Relaxed point defects in ZnSiO3 (C2/c)

Each is one defect in a periodic cell, named by the atoms that it adds and removes. Nearby atoms may have rearranged, and its site needn't be the most stable one. Unless it was free, the lattice is the bulk crystal's, which may come from another functional.

One O vacancy (O71Si24Zn24), relaxed in r2SCAN:
119
Lattice="1.9481 -9.2044 -4.9227 7.8521 -9.2044 4.9001 -1.9481 -18.4088 4.9227" pbc="T T T"
Zn 1.494 -11.413 -3.697
O 2.47 -14.024 -2.632
O 1.901 -11.614 -1.844
O 1.921 -8.362 -1.806
O 1.896 -17.6 -1.742
Si 2.469 -13.039 -1.326
Zn 0.492 -19.379 -1.222
Si 3.42 -17.624 -1.158
Zn 0.482 -16.258 -1.187
Zn 5.401 -14.8 -1.249
Zn 5.401 -11.648 -1.236
Si 3.424 -8.417 -1.172
Zn 0.497 -7.041 -1.231
O 3.982 -13.007 -0.72
O 3.966 -16.196 -0.635
O 1.48 -13.593 -0.155
O 1.497 -4.434 -0.197
O 1.49 -22.569 -0.095
O 6.414 -18.155 -0.125
O 3.453 -18.638 0.126
O 3.408 -9.446 0.099
O 5.85 -20.616 0.6
O 5.846 -11.391 0.613
O 0.945 -6.832 0.625
O 0.938 -28.432 0.705
O 5.83 -23.813 0.697
O 0.955 -19.229 0.696
O 0.914 -15.998 0.67
O 5.832 -14.595 0.692
O 0.915 -10.01 0.692
Si 1.437 -23.846 0.962
Si 6.374 -19.194 1.135
Si 1.503 -5.4 1.122
Zn 4.414 -25.176 1.22
Zn 4.41 -22.023 1.215
Zn -0.454 -20.557 1.205
Zn 4.409 -15.946 1.212
Si 1.476 -14.567 1.162
Zn 4.423 -12.798 1.219
Si 2.458 -28.41 1.306
Si 7.344 -23.797 1.306
Si 2.461 -19.195 1.299
Zn 9.113 -17.583 1.251
Si 7.353 -14.578 1.283
Si 2.433 -9.982 1.293
O 2.94 -23.903 1.66
O 7.9 -19.23 1.749
O 3.001 -14.589 1.749
O 3.018 -5.403 1.728
O 2.99 -29.836 1.836
O 7.893 -25.215 1.849
O 3.037 -20.604 1.842
O 7.894 -16.011 1.807
O 3 -11.398 1.825
O 0.489 -23.363 2.245
O 5.403 -27.841 2.339
O 5.403 -18.659 2.325
O 0.506 -13.969 2.329
O 5.441 -9.433 2.352
O 2.464 -27.373 2.571
O 7.345 -22.779 2.587
O 2.448 -18.178 2.58
O 7.364 -13.584 2.58
O 2.446 -8.959 2.571
O -0.007 -20.882 3.033
O 4.856 -25.4 3.071
O 4.867 -16.206 3.055
O 0.022 -11.512 3.065
O 4.869 -6.993 3.079
O 4.84 -31.418 3.153
O 4.831 -22.271 3.163
O 4.869 -13.002 3.156
O -0.066 -17.604 3.251
Si 0.527 -22.328 3.521
Si 5.407 -26.815 3.617
Si 5.408 -17.627 3.597
Si 0.531 -12.943 3.606
Si 5.452 -8.394 3.615
Si 6.362 -31.391 3.748
Zn 3.407 -24.008 3.653
Zn 3.436 -20.872 3.685
Zn 8.297 -19.493 3.693
Zn -1.387 -19.429 3.681
Zn 3.44 -14.809 3.683
Zn 3.46 -11.643 3.67
Si 6.347 -22.288 3.78
Si 1.482 -17.644 3.773
Si 6.383 -13.035 3.76
O 2.045 -22.293 4.149
Zn -1.317 -16.15 4.068
O 6.93 -17.609 4.189
O 2.055 -12.991 4.197
O 6.965 -8.35 4.244
O 6.872 -29.955 4.275
O 6.909 -26.778 4.255
O 2.025 -25.416 4.303
O 6.872 -20.85 4.309
O 2.043 -16.223 4.288
O 6.946 -11.613 4.287
O 4.421 -27.35 4.805
O 4.423 -18.159 4.783
O 6.38 -32.42 5.025
O 6.383 -14.048 5.047
O 6.382 -23.313 5.053
O 1.501 -18.669 5.051
O 3.859 -20.601 5.526
O 3.901 -23.834 5.647
Si 4.457 -28.383 6.074
Zn 2.497 -25.181 6.145
Zn 2.456 -22.049 6.122
Zn 7.332 -20.566 6.145
Si 4.419 -19.181 6.063
Zn 7.354 -17.4 6.137
Zn 7.259 -26.496 6.232
Si 5.408 -23.79 6.288
O 5.978 -28.399 6.667
O 5.94 -19.197 6.659
O 5.963 -25.143 6.968
O 5.407 -22.655 7.469
